Crystal record: Sc2SbSe (Pnma)

The starting structure is a guess, made by putting other elements into another crystal's structure, and relaxing or resizing it with learned potentials.

Structure relaxed by r2SCAN in our DFT code. Also run on that structure: the hybrid HSE06 (our DFT code). Relaxed separately: PBEsol (our DFT code) and the machine-learned potential PET-OMat-S.

Computing times, on virtual CPUs of a shared AMD EPYC server
Method | k-points | One run
r2SCAN (our DFT code) | 5×8×2 | 56 s on 2 CPUs
r2SCAN (VASP) | 5×8×2 | not given
PBEsol (our DFT code) | 5×8×2 | 96 s on 1 CPU
r2SCAN+SOC (our DFT code) | 5×8×2 | 91 s on 4 CPUs
r2SCAN-L (VASP) | 5×8×2 | not given
HSE06 (our DFT code) | 5×8×2 | 83 s on 8 CPUs
PET-OMat-S | n/a | under 1 s on 1 CPU
One run is the wall time to compute the 16-atom cell from scratch, at fixed geometry with those k-points, plus any analysis of its bands, orbitals and charges, which differs between methods.

HSE06 tends to make a metal's bands too wide and its moments too large, so a GGA is often nearer to measurement. The density of states is a broadened average over interpolated bands, and can be 20% or more from the value at the Fermi level itself.

Formation energy (eV/atom): r2SCAN gives −1.512, PBEsol gives −1.359, PET-OMat-S gives −1.286
Volume per atom (Å³): r2SCAN gives 23.39, PBEsol gives 22.52, PET-OMat-S gives 23.61
Bulk modulus (GPa): PBEsol gives 78, PET-OMat-S gives 70
Density of states within 0.4 eV of E_F (states/eV per atom): r2SCAN gives 0.50, HSE06 gives 0.38, PBEsol gives 0.50
Shear modulus (GPa): PBEsol gives 46, PET-OMat-S gives 41
Debye temperature from elasticity (K): PBEsol gives 343, PET-OMat-S gives 326
Highest phonon at Γ (cm⁻¹): PBEsol gives 296, PET-OMat-S gives 275

It has no band gap in r2SCAN, and the states at the Fermi level are mainly Sc d. It has none in HSE06 either.

At 0 K, PBEsol finds no imaginary vibration at the zone centre.

{"space_group": "Pnma (No. 62)", "abc_angstrom": [6.839, 4.027, 13.591], "angles": [90, 90, 90], "sites": [["Sc", "4c", 0.1592, 0.25, 0.7565], ["Sc", "4c", 0.2594, 0.25, 0.4989], ["Se", "4c", 0.0832, 0.75, 0.399], ["Sb", "4c", 0.0926, 0.25, 0.1444]]}